Relaxed structures: Cmme Pb2OClF(001) on Cmc21 Cs2S3(110)

3 cells of Pb2OClF(001) on 2 of Cs2S3(110), with [1-10] along [1-10]; the film is strained by +2.5% and −2.7% in the plane and +0.3% along its normal. The learned potential PET-MAD placed the film on the substrate, for up to three pairs of terminations. DFT then relaxed up to 6 Å on each side of the interface, with the rest of the substrate held and the rest of the film rigid, and the same atoms of each slab alone.

The interface (24 Cl, 24 Cs, 24 F, 24 O, 48 Pb and 36 S atoms), relaxed in r2SCAN+rVV10:
180
Lattice="6.6857 0 0 0 15.9702 0 0 0 56" pbc="T T F"
Cs 0.327 7.778 7.228
Cs 0.327 15.763 7.228
S 3.654 6.792 7.271
S 3.654 14.777 7.271
S 2.501 5.604 8.518
S 2.501 13.589 8.518
Cs 3.464 1.892 9.083
Cs 3.464 9.877 9.083
S 0.123 2.611 9.474
S 0.123 10.597 9.474
S 1.966 6.726 10.192
S 1.966 14.711 10.192
Cs 5.32 5.738 10.348
Cs 5.32 13.723 10.348
S 6.192 1.475 11.111
S 6.192 9.46 11.111
S 4.85 2.646 12.205
S 4.85 10.631 12.205
Cs 1.508 3.948 12.504
Cs 1.508 11.933 12.504
Cs 2.72 7.94 13.352
Cs 2.72 15.926 13.352
S 6.064 6.638 13.65
S 6.064 14.623 13.65
S 4.734 5.485 14.763
S 4.734 13.47 14.763
Cs 5.689 1.725 15.431
Cs 5.689 9.71 15.431
S 2.371 2.646 15.746
S 2.371 10.631 15.746
S 4.143 6.638 16.392
S 4.143 14.623 16.392
Cs 0.825 5.717 16.707
Cs 0.825 13.702 16.707
S 1.78 1.493 17.376
S 1.78 9.478 17.376
S 0.45 2.646 18.488
S 0.45 10.631 18.488
Cs 3.794 3.948 18.786
Cs 3.794 11.933 18.786
Cs 5.006 7.94 19.635
Cs 5.006 15.926 19.635
S 1.715 6.63 20.028
S 1.794 14.557 20.075
S 0.284 5.507 21.061
S 0.363 13.444 21.117
Cs 1.168 9.648 21.741
Cs 1.199 1.707 21.76
S 4.523 2.766 21.777
S 4.375 10.666 22.129
S 6.224 6.72 22.588
S 6.315 14.666 22.631
Cs 2.896 5.868 23.331
S 4.17 1.532 23.405
Cs 3.017 14.132 23.516
S 4.099 9.301 23.661
Cs 6.38 11.789 24.509
Cs 6.226 3.919 24.552
S 2.972 2.598 24.726
S 2.829 10.137 25.135
F 1.54 5.487 26.019
F 4.66 13.501 25.991
F 6.06 0.338 26.073
Pb 4.264 9.029 27.38
Pb 6.39 14.411 27.382
Pb 5.12 1.83 27.476
Pb 2.138 3.709 27.549
Cl 4.795 5.48 27.465
Pb 0.805 7.215 27.456
Pb 3.026 12.716 27.512
Cl 2.6 0.049 27.591
Cl 0.291 10.744 27.591
O 3.684 10.798 28.649
O 0.288 2.8 28.686
O 2.582 8.128 28.662
O 5.789 0.131 28.803
O 1.426 5.505 28.796
O 4.709 13.469 28.81
Pb 0.905 0.985 29.987
Pb 6.361 4.593 30.02
Pb 3.189 6.34 30.044
Cl 5.958 8.078 29.961
Pb 1.942 9.955 29.979
Pb 5.407 11.645 30.016
Cl 1.431 13.382 30.029
Cl 3.584 2.873 30.065
Pb 4.077 15.264 30.115
F 5.894 0.134 31.628
F 0.319 2.795 31.62
F 1.437 5.458 31.628
F 2.547 8.118 31.62
F 3.665 10.781 31.628
F 4.776 13.442 31.62
Cl 2.546 0.139 33.221
Pb 5.268 1.977 33.223
Pb 2.061 3.613 33.224
Cl 4.774 5.462 33.221
Pb 0.811 7.3 33.223
Pb 4.29 8.937 33.224
Cl 0.317 10.786 33.221
Pb 3.039 12.624 33.223
Pb 6.518 14.26 33.224
O 5.893 0.133 34.481
O 0.32 2.795 34.52
O 1.436 5.457 34.481
O 2.548 8.119 34.52
O 3.664 10.78 34.481
O 4.777 13.442 34.52
Pb 0.949 0.953 35.775
Cl 3.661 2.804 35.781
Pb 6.383 4.638 35.777
Pb 3.177 6.276 35.775
Cl 5.89 8.127 35.781
Pb 1.926 9.962 35.777
Pb 5.406 11.599 35.775
Cl 1.433 13.451 35.781
Pb 4.154 15.285 35.777
F 5.894 0.134 37.381
F 0.319 2.795 37.373
F 1.437 5.458 37.381
F 2.547 8.118 37.373
F 3.665 10.781 37.381
F 4.776 13.442 37.373
Cl 2.546 0.139 38.974
Pb 5.268 1.977 38.976
Pb 2.061 3.613 38.977
Cl 4.774 5.462 38.974
Pb 0.811 7.3 38.976
Pb 4.29 8.937 38.977
Cl 0.317 10.786 38.974
Pb 3.039 12.624 38.976
Pb 6.518 14.26 38.977
O 5.893 0.133 40.234
O 1.436 5.457 40.234
O 3.664 10.78 40.234
O 0.32 2.795 40.273
O 2.548 8.119 40.273
O 4.777 13.442 40.273
Pb 0.949 0.953 41.528
Cl 3.661 2.804 41.534
Pb 6.383 4.638 41.53
Pb 3.177 6.276 41.528
Cl 5.89 8.127 41.534
Pb 1.926 9.962 41.53
Pb 5.406 11.599 41.528
Cl 1.433 13.451 41.534
Pb 4.154 15.285 41.53
F 5.894 0.134 43.134
F 0.319 2.795 43.126
F 1.437 5.458 43.134
F 2.547 8.118 43.126
F 3.665 10.781 43.134
F 4.776 13.442 43.126
Pb 2.086 3.672 44.75
Pb 4.314 8.995 44.75
Pb 6.543 14.319 44.75
Cl 2.552 0.137 44.782
Pb 5.243 1.917 44.751
Cl 4.78 5.46 44.782
Pb 0.786 7.24 44.751
Cl 0.323 10.784 44.782
Pb 3.014 12.564 44.751
O 0.323 2.791 45.987
O 2.551 8.114 45.987
O 4.78 13.438 45.987
O 5.892 0.131 46.104
O 1.435 5.455 46.104
O 3.663 10.778 46.104
Cl 3.661 2.8 47.208
Cl 5.889 8.123 47.208
Cl 1.432 13.446 47.208
Pb 0.985 1.084 47.327
Pb 6.351 4.495 47.332
Pb 3.213 6.407 47.327
Pb 1.894 9.819 47.332
Pb 5.442 11.73 47.327
Pb 4.123 15.142 47.332
F 0.316 2.784 48.728
F 2.545 8.107 48.728
F 4.773 13.431 48.728

The strained slab of Cmme Pb2OClF(001) alone (24 Cl, 24 F, 24 O and 48 Pb atoms), relaxed in r2SCAN+rVV10:
120
Lattice="6.6857 0 0 0 15.9702 0 0 0 35.84" pbc="T T F"
F 5.888 0.13 6.602
F 1.428 5.452 6.602
F 3.659 10.776 6.604
Pb 5.233 1.836 7.986
Pb 2.089 3.75 7.987
Pb 0.775 7.159 7.986
Pb 4.318 9.074 7.988
Pb 3.005 12.484 7.987
Pb 6.547 14.397 7.987
Cl 2.546 0.133 8.107
Cl 4.773 5.455 8.108
Cl 0.317 10.78 8.107
O 0.317 2.794 9.217
O 2.546 8.118 9.217
O 4.775 13.442 9.218
O 5.889 0.132 9.325
O 1.433 5.456 9.325
O 3.662 10.78 9.325
Cl 3.663 2.794 10.511
Cl 5.891 8.117 10.512
Cl 1.435 13.44 10.512
Pb 0.965 1.008 10.56
Pb 6.357 4.58 10.56
Pb 3.194 6.332 10.56
Pb 1.9 9.904 10.56
Pb 5.423 11.656 10.56
Pb 4.128 15.228 10.56
F 5.891 0.133 12.174
F 0.316 2.793 12.166
F 1.434 5.456 12.174
F 2.545 8.117 12.166
F 3.662 10.779 12.174
F 4.773 13.44 12.166
Cl 2.543 0.137 13.766
Pb 5.265 1.975 13.768
Pb 2.058 3.611 13.77
Cl 4.772 5.461 13.766
Pb 0.808 7.299 13.768
Pb 4.287 8.935 13.77
Cl 0.315 10.784 13.766
Pb 3.037 12.622 13.768
Pb 6.516 14.258 13.77
O 5.89 0.132 15.027
O 1.433 5.455 15.027
O 3.662 10.778 15.027
O 0.317 2.794 15.065
O 2.545 8.117 15.065
O 4.774 13.44 15.065
Pb 0.946 0.951 16.321
Cl 3.658 2.802 16.327
Pb 6.38 4.637 16.322
Pb 3.174 6.274 16.321
Cl 5.887 8.126 16.327
Pb 1.923 9.96 16.322
Pb 5.403 11.598 16.321
Cl 1.43 13.449 16.327
Pb 4.152 15.284 16.322
F 5.891 0.133 17.927
F 0.316 2.793 17.919
F 1.434 5.456 17.927
F 2.545 8.117 17.919
F 3.662 10.779 17.927
F 4.773 13.44 17.919
Cl 2.543 0.137 19.519
Pb 5.265 1.975 19.521
Pb 2.058 3.611 19.523
Cl 4.772 5.461 19.519
Pb 0.808 7.299 19.521
Pb 4.287 8.935 19.523
Cl 0.315 10.784 19.519
Pb 3.037 12.622 19.521
Pb 6.516 14.258 19.523
O 5.89 0.132 20.779
O 0.317 2.794 20.818
O 1.433 5.455 20.779
O 2.545 8.117 20.818
O 3.662 10.778 20.779
O 4.774 13.44 20.818
Pb 0.946 0.951 22.074
Cl 3.658 2.802 22.08
Pb 6.38 4.637 22.075
Pb 3.174 6.274 22.074
Cl 5.887 8.126 22.08
Pb 1.923 9.96 22.075
Pb 5.403 11.598 22.074
Cl 1.43 13.449 22.08
Pb 4.152 15.284 22.075
F 5.891 0.133 23.68
F 0.316 2.793 23.672
F 1.434 5.456 23.68
F 2.545 8.117 23.672
F 3.662 10.779 23.68
F 4.773 13.44 23.672
Cl 2.549 0.135 25.328
Pb 5.24 1.915 25.297
Pb 2.083 3.67 25.295
Cl 4.777 5.458 25.328
Pb 0.783 7.239 25.297
Pb 4.312 8.994 25.295
Cl 0.32 10.782 25.328
Pb 3.012 12.562 25.297
Pb 6.54 14.317 25.295
O 0.32 2.789 26.532
O 2.549 8.113 26.532
O 4.777 13.436 26.532
O 5.889 0.13 26.649
O 1.432 5.453 26.649
O 3.661 10.776 26.649
Cl 3.658 2.798 27.754
Cl 5.887 8.121 27.754
Cl 1.43 13.445 27.754
Pb 0.982 1.082 27.873
Pb 6.349 4.494 27.878
Pb 3.211 6.405 27.873
Pb 1.891 9.817 27.878
Pb 5.439 11.729 27.873
Pb 4.12 15.14 27.878
F 0.313 2.782 29.273
F 2.542 8.106 29.273
F 4.77 13.429 29.273
